Relaxed surfaces of DyNi3As2 (C2/m)

Miller indices refer to the conventional cell with roughly a = 15.5 Å, b = 3.9 Å, c = 9.4 Å, beta = 106.5°. A slab's termination, or an adsorbate's site, needn't be the most stable one. Unless it was free, the lattice is the bulk crystal's, which may come from another functional.

A (11-3) slab with N added as an adsorbate (18 As, 9 Dy, 1 N and 27 Ni atoms), relaxed in RPBE with the first 30 atoms held:
55
Lattice="8.0684 0 0 2.6447 14.0325 0 0 0 21.5676" pbc="T T F"
As 2.248 9.82 6.271
As 1.709 4.331 6.49
As 5.635 5.487 6.524
Ni 2.192 2.062 6.938
Ni 6.207 0.075 7.111
Dy 7.172 2.978 7.114
Dy 3.059 6.887 7.076
Ni 8.536 11.189 7.129
Ni 2.895 11.957 7.146
As 0.598 0.327 7.218
Ni 7.937 5.864 7.183
Ni 8.565 8.563 7.254
Ni 6.077 7.647 7.377
Ni 4.304 9.854 7.366
Dy 5.79 12.807 7.4
As 4.46 1.572 7.461
As 6.628 9.991 7.497
Ni 3.92 3.99 7.607
As 9.283 12.621 8.799
Ni 1.455 4.664 8.912
As 8.84 7.046 9.061
As 4.601 8.237 9.177
Ni 7.384 0.89 9.329
Dy 2.098 9.82 9.399
Ni 4.912 0.136 9.486
Ni 5.277 2.7 9.5
Dy 6.193 5.745 9.534
Ni 3.481 12.762 9.534
Ni 7.109 8.791 9.568
Ni 5.002 10.601 9.739
Ni 7.476 11.353 9.568
Dy 2.212 1.656 9.678
As 7.779 3.251 9.895
As 3.542 4.432 10.016
Ni 2.86 6.826 10.153
As 5.76 12.91 10.267
As 5.71 1.475 11.526
Ni 8.454 7.462 11.456
As 7.868 9.88 11.55
Ni 8.056 1.626 11.702
Ni 6.288 3.835 11.686
Ni 3.803 2.873 11.79
As 3.719 11.14 11.807
Dy 9.193 12.695 11.829
Ni 4.437 5.631 11.88
Ni 4.095 13.572 11.891
Dy 1.239 4.596 11.994
Dy 5.195 8.51 11.965
Ni 2.08 9.423 12.118
Ni 6.21 11.574 12.167
Ni 3.944 0.162 12.354
As 6.727 5.994 12.551
As 2.596 7.163 12.568
As 2.05 1.683 12.779
N 7.334 12.697 13.024

A (11-3) slab with N added as an adsorbate (18 As, 9 Dy, 1 N and 27 Ni atoms), relaxed in RPBE with the first 30 atoms held:
55
Lattice="8.0684 0 0 2.6447 14.0325 0 0 0 21.5676" pbc="T T F"
As 2.248 9.82 6.271
As 1.709 4.331 6.49
As 5.635 5.487 6.524
Ni 2.192 2.062 6.938
Ni 6.207 0.075 7.111
Dy 7.172 2.978 7.114
Dy 3.059 6.887 7.076
Ni 8.536 11.189 7.129
Ni 2.895 11.957 7.146
As 0.598 0.327 7.218
Ni 7.937 5.864 7.183
Ni 8.565 8.563 7.254
Ni 6.077 7.647 7.377
Ni 4.304 9.854 7.366
Dy 5.79 12.807 7.4
As 4.46 1.572 7.461
As 6.628 9.991 7.497
Ni 3.92 3.99 7.607
As 9.283 12.621 8.799
Ni 1.455 4.664 8.912
As 8.84 7.046 9.061
As 4.601 8.237 9.177
Ni 7.384 0.89 9.329
Dy 2.098 9.82 9.399
Ni 4.912 0.136 9.486
Ni 5.277 2.7 9.5
Dy 6.193 5.745 9.534
Ni 3.481 12.762 9.534
Ni 7.109 8.791 9.568
Ni 5.002 10.601 9.739
Ni 7.471 11.358 9.575
Dy 2.184 1.678 9.685
As 7.738 3.245 9.913
As 3.504 4.407 10.047
Ni 2.884 6.792 10.157
As 5.743 12.905 10.253
As 5.66 1.424 11.545
Ni 8.601 7.748 11.468
N 7.12 6.488 11.628
As 7.965 10.017 11.634
Ni 8.003 1.607 11.713
Ni 6.134 3.713 11.705
Dy 9.298 12.721 11.677
Ni 3.719 2.87 11.868
Dy 8.945 4.926 11.922
As 3.795 11.145 11.85
Ni 4.025 13.531 11.922
Ni 3.781 0.25 11.989
Ni 4.179 5.478 12.043
Dy 5.52 8.196 11.955
Ni 6.179 11.444 11.966
Ni 2.195 9.521 12.147
As 2.641 7.239 12.57
As 1.978 1.622 12.799
As 6.241 5.492 13.18

A (11-3) slab (18 As, 9 Dy and 27 Ni atoms), relaxed in RPBE with the first 30 atoms held:
54
Lattice="8.0684 0 0 2.6447 14.0325 0 0 0 21.5676" pbc="T T F"
As 2.248 9.82 6.271
As 1.709 4.331 6.49
As 5.635 5.487 6.524
Ni 2.192 2.062 6.938
Ni 6.207 0.075 7.111
Dy 7.172 2.978 7.114
Dy 3.059 6.887 7.076
Ni 8.536 11.189 7.129
Ni 2.895 11.957 7.146
As 0.598 0.327 7.218
Ni 7.937 5.864 7.183
Ni 8.565 8.563 7.254
Ni 6.077 7.647 7.377
Ni 4.304 9.854 7.366
Dy 5.79 12.807 7.4
As 4.46 1.572 7.461
As 6.628 9.991 7.497
Ni 3.92 3.99 7.607
As 9.283 12.621 8.799
Ni 1.455 4.664 8.912
As 8.84 7.046 9.061
As 4.601 8.237 9.177
Ni 7.384 0.89 9.329
Dy 2.098 9.82 9.399
Ni 4.912 0.136 9.486
Ni 5.277 2.7 9.5
Dy 6.193 5.745 9.534
Ni 3.481 12.762 9.534
Ni 7.109 8.791 9.568
Ni 5.002 10.601 9.739
Ni 7.472 11.354 9.581
Dy 2.22 1.67 9.667
As 7.788 3.253 9.889
As 3.544 4.443 10.004
Ni 2.865 6.824 10.156
As 5.749 12.903 10.267
Ni 8.467 7.504 11.46
As 5.762 1.502 11.571
As 7.929 9.921 11.607
Ni 8.085 1.634 11.702
Ni 6.315 3.843 11.691
Dy 9.244 12.72 11.668
Ni 3.824 2.925 11.811
As 3.716 11.162 11.844
Ni 3.853 0.303 11.935
Ni 4.451 5.621 11.886
Ni 4.074 13.56 11.922
Dy 1.263 4.601 11.992
Dy 5.218 8.518 11.953
Ni 6.175 11.414 11.955
Ni 2.128 9.425 12.127
As 6.753 6.004 12.54
As 2.612 7.158 12.576
As 2.073 1.669 12.798

A (11-3) slab with Cl added as an adsorbate (24 As, 1 Cl, 12 Dy and 36 Ni atoms), relaxed in RPBE with the first 36 atoms held:
73
Lattice="8.0684 0 0 2.6447 14.0325 0 0 0 24.0172" pbc="T T F"
As 2.241 9.853 6.279
As 1.712 4.343 6.491
As 5.654 5.487 6.5
Ni 2.174 2.064 6.923
Ni 6.203 0.054 7.128
Dy 7.177 2.986 7.119
Dy 3.074 6.906 7.063
As 0.57 0.338 7.245
Ni 7.95 5.877 7.174
Ni 8.531 11.222 7.184
Ni 2.883 11.961 7.209
Ni 6.063 7.656 7.342
Ni 8.573 8.578 7.25
Ni 4.299 9.832 7.347
As 4.448 1.572 7.415
Dy 5.746 12.787 7.393
Ni 3.929 4.003 7.546
As 6.627 10.002 7.49
Ni 1.439 4.633 8.907
As 9.287 12.643 8.881
As 8.876 7.046 9.038
As 4.622 8.245 9.182
Ni 4.835 0.152 9.396
Ni 7.372 0.896 9.393
Ni 5.272 2.805 9.419
Dy 2.1 9.816 9.395
Dy 6.186 5.742 9.494
Ni 7.104 8.786 9.521
Dy 2.192 1.681 9.635
Ni 3.467 12.787 9.623
Ni 5.077 10.611 9.684
Ni 7.496 11.386 9.657
As 7.785 3.25 9.94
As 3.543 4.451 9.976
Ni 2.944 6.805 10.14
As 5.719 12.943 10.271
As 5.724 1.425 11.268
Ni 8.505 7.551 11.378
As 7.916 9.906 11.524
As 3.661 11.112 11.579
Ni 6.368 3.754 11.81
Ni 7.997 1.57 11.859
Ni 3.945 2.982 11.908
Dy 9.265 12.692 11.875
Ni 4.342 5.606 11.962
Dy 5.258 8.611 12.024
Ni 3.964 0.172 12.142
Dy 1.286 4.518 12.144
Ni 6.166 11.511 12.056
Ni 4.095 13.46 12.19
As 6.827 6.111 12.325
As 2.561 7.304 12.484
Ni 1.94 9.722 12.605
As 2.155 1.714 12.662
As 4.781 4.362 13.942
Ni 7.512 10.307 13.943
As 6.97 12.698 14.015
Dy 5.667 1.557 14.223
Ni 7.112 4.525 14.162
Ni 5.372 6.695 14.16
Ni 8.511 2.394 14.274
Ni 2.854 5.757 14.258
Ni 3.488 8.473 14.338
As 2.788 14.01 14.284
Dy 4.248 11.358 14.405
Ni 2.61 0.277 14.493
Ni 2.923 3.085 14.464
Dy 8.353 7.425 14.47
Ni 9.249 12.271 14.575
As 5.779 8.856 15.022
As 9.721 9.993 15.022
As 1.1 4.499 15.219
Cl 3.802 1.537 16.177

A (11-3) slab with Cl added as an adsorbate (24 As, 1 Cl, 12 Dy and 36 Ni atoms), relaxed in RPBE with the first 36 atoms held:
73
Lattice="8.0684 0 0 2.6447 14.0325 0 0 0 24.0172" pbc="T T F"
As 2.241 9.853 6.279
As 1.712 4.343 6.491
As 5.654 5.487 6.5
Ni 2.174 2.064 6.923
Ni 6.203 0.054 7.128
Dy 7.177 2.986 7.119
Dy 3.074 6.906 7.063
As 0.57 0.338 7.245
Ni 7.95 5.877 7.174
Ni 8.531 11.222 7.184
Ni 2.883 11.961 7.209
Ni 6.063 7.656 7.342
Ni 8.573 8.578 7.25
Ni 4.299 9.832 7.347
As 4.448 1.572 7.415
Dy 5.746 12.787 7.393
Ni 3.929 4.003 7.546
As 6.627 10.002 7.49
Ni 1.439 4.633 8.907
As 9.287 12.643 8.881
As 8.876 7.046 9.038
As 4.622 8.245 9.182
Ni 4.835 0.152 9.396
Ni 7.372 0.896 9.393
Ni 5.272 2.805 9.419
Dy 2.1 9.816 9.395
Dy 6.186 5.742 9.494
Ni 7.104 8.786 9.521
Dy 2.192 1.681 9.635
Ni 3.467 12.787 9.623
Ni 5.077 10.611 9.684
Ni 7.496 11.386 9.657
As 7.785 3.25 9.94
As 3.543 4.451 9.976
Ni 2.944 6.805 10.14
As 5.719 12.943 10.271
As 5.714 1.427 11.244
Ni 8.5 7.559 11.374
As 7.902 9.917 11.535
As 3.674 11.113 11.606
Ni 6.375 3.752 11.835
Dy 9.271 12.686 11.811
Ni 7.97 1.531 11.906
Ni 3.946 2.981 11.878
Ni 4.336 5.58 11.997
Dy 5.251 8.624 12.029
Ni 3.952 0.196 12.144
Dy 1.273 4.541 12.127
Ni 6.148 11.53 12.089
Ni 4.115 13.433 12.166
As 6.818 6.126 12.328
As 2.561 7.329 12.478
Ni 1.936 9.749 12.61
As 2.177 1.708 12.714
As 4.803 4.399 14.048
Ni 7.52 10.358 13.964
As 7.079 12.786 13.957
As 0.068 0.062 14.08
Dy 5.667 1.625 14.122
Ni 7.124 4.571 14.179
Ni 5.38 6.723 14.176
Ni 0.467 2.465 14.277
Ni 2.895 3.204 14.345
Ni 2.857 5.823 14.277
Ni 3.491 8.498 14.345
Ni 2.557 0.204 14.508
Dy 8.361 7.465 14.462
Ni 9.302 12.281 14.53
Dy 4.297 11.448 14.594
As 5.786 8.884 15.018
As 9.742 10.02 15.027
As 1.113 4.547 15.248
Cl 4.913 13.123 16.57

A (11-3) slab with OH added as an adsorbate (24 As, 12 Dy, 1 H, 36 Ni and 1 O atoms), relaxed in RPBE with the first 36 atoms held:
74
Lattice="8.0684 0 0 2.6447 14.0325 0 0 0 24.0172" pbc="T T F"
As 2.241 9.853 6.279
As 1.712 4.343 6.491
As 5.654 5.487 6.5
Ni 2.174 2.064 6.923
Ni 6.203 0.054 7.128
Dy 7.177 2.986 7.119
Dy 3.074 6.906 7.063
As 0.57 0.338 7.245
Ni 7.95 5.877 7.174
Ni 8.531 11.222 7.184
Ni 2.883 11.961 7.209
Ni 6.063 7.656 7.342
Ni 8.573 8.578 7.25
Ni 4.299 9.832 7.347
As 4.448 1.572 7.415
Dy 5.746 12.787 7.393
Ni 3.929 4.003 7.546
As 6.627 10.002 7.49
Ni 1.439 4.633 8.907
As 9.287 12.643 8.881
As 8.876 7.046 9.038
As 4.622 8.245 9.182
Ni 4.835 0.152 9.396
Ni 7.372 0.896 9.393
Ni 5.272 2.805 9.419
Dy 2.1 9.816 9.395
Dy 6.186 5.742 9.494
Ni 7.104 8.786 9.521
Dy 2.192 1.681 9.635
Ni 3.467 12.787 9.623
Ni 5.077 10.611 9.684
Ni 7.496 11.386 9.657
As 7.785 3.25 9.94
As 3.543 4.451 9.976
Ni 2.944 6.805 10.14
As 5.719 12.943 10.271
As 5.729 1.438 11.302
Ni 8.511 7.564 11.375
As 7.91 9.913 11.534
As 3.657 11.109 11.573
Ni 6.371 3.769 11.815
Ni 7.994 1.581 11.863
Ni 3.956 2.986 11.869
Dy 9.247 12.698 11.88
Ni 4.339 5.594 11.977
Dy 5.262 8.622 12.022
Ni 3.972 0.176 12.126
Dy 1.276 4.555 12.114
Ni 6.173 11.54 12.079
Ni 4.065 13.462 12.095
As 6.826 6.131 12.318
As 2.569 7.324 12.477
As 2.167 1.715 12.63
Ni 1.935 9.744 12.622
As 4.821 4.348 13.958
Ni 7.517 10.333 13.96
As 6.988 12.746 14.07
Ni 7.147 4.561 14.153
Ni 5.38 6.7 14.163
As 2.798 14.017 14.208
Ni 0.486 2.411 14.261
Ni 2.886 3.173 14.305
Ni 2.878 5.784 14.257
Ni 3.496 8.475 14.343
Ni 2.572 0.224 14.353
Dy 4.259 11.366 14.394
Dy 8.367 7.441 14.465
Dy 5.631 1.523 14.604
Ni 9.28 12.252 14.562
As 5.788 8.863 15.019
As 9.734 9.99 15.043
As 1.128 4.514 15.226
O 5.488 1.549 16.609
H 5.333 1.602 17.558

A (11-3) slab with OH added as an adsorbate (24 As, 12 Dy, 1 H, 36 Ni and 1 O atoms), relaxed in RPBE with the first 36 atoms held:
74
Lattice="8.0684 0 0 2.6447 14.0325 0 0 0 24.0172" pbc="T T F"
As 2.241 9.853 6.279
As 1.712 4.343 6.491
As 5.654 5.487 6.5
Ni 2.174 2.064 6.923
Ni 6.203 0.054 7.128
Dy 7.177 2.986 7.119
Dy 3.074 6.906 7.063
As 0.57 0.338 7.245
Ni 7.95 5.877 7.174
Ni 8.531 11.222 7.184
Ni 2.883 11.961 7.209
Ni 6.063 7.656 7.342
Ni 8.573 8.578 7.25
Ni 4.299 9.832 7.347
As 4.448 1.572 7.415
Dy 5.746 12.787 7.393
Ni 3.929 4.003 7.546
As 6.627 10.002 7.49
Ni 1.439 4.633 8.907
As 9.287 12.643 8.881
As 8.876 7.046 9.038
As 4.622 8.245 9.182
Ni 4.835 0.152 9.396
Ni 7.372 0.896 9.393
Ni 5.272 2.805 9.419
Dy 2.1 9.816 9.395
Dy 6.186 5.742 9.494
Ni 7.104 8.786 9.521
Dy 2.192 1.681 9.635
Ni 3.467 12.787 9.623
Ni 5.077 10.611 9.684
Ni 7.496 11.386 9.657
As 7.785 3.25 9.94
As 3.543 4.451 9.976
Ni 2.944 6.805 10.14
As 5.719 12.943 10.271
As 5.729 1.423 11.271
Ni 8.508 7.552 11.378
As 7.917 9.905 11.523
As 3.66 11.112 11.578
Ni 6.367 3.76 11.804
Ni 8.001 1.579 11.857
Ni 3.951 2.977 11.901
Dy 9.262 12.693 11.88
Ni 4.347 5.609 11.958
Dy 5.261 8.611 12.025
Ni 3.967 0.172 12.141
Dy 1.289 4.519 12.148
Ni 6.168 11.509 12.053
Ni 4.089 13.461 12.181
As 6.833 6.109 12.329
As 2.562 7.306 12.483
Ni 1.939 9.722 12.608
As 2.153 1.71 12.656
As 4.792 4.38 13.939
Ni 7.516 10.301 13.941
As 6.956 12.686 14.02
Ni 7.123 4.512 14.167
Ni 5.378 6.701 14.161
Dy 5.624 1.557 14.252
Ni 0.457 2.369 14.302
Ni 2.859 5.769 14.262
Ni 3.489 8.472 14.34
As 2.786 14.006 14.302
Ni 2.917 3.122 14.423
Dy 4.241 11.357 14.401
Ni 2.587 0.271 14.493
Dy 8.357 7.423 14.468
Ni 9.242 12.267 14.581
As 5.78 8.859 15.029
As 9.721 9.988 15.027
As 1.112 4.493 15.233
O 3.927 1.519 15.689
H 3.657 1.653 16.609
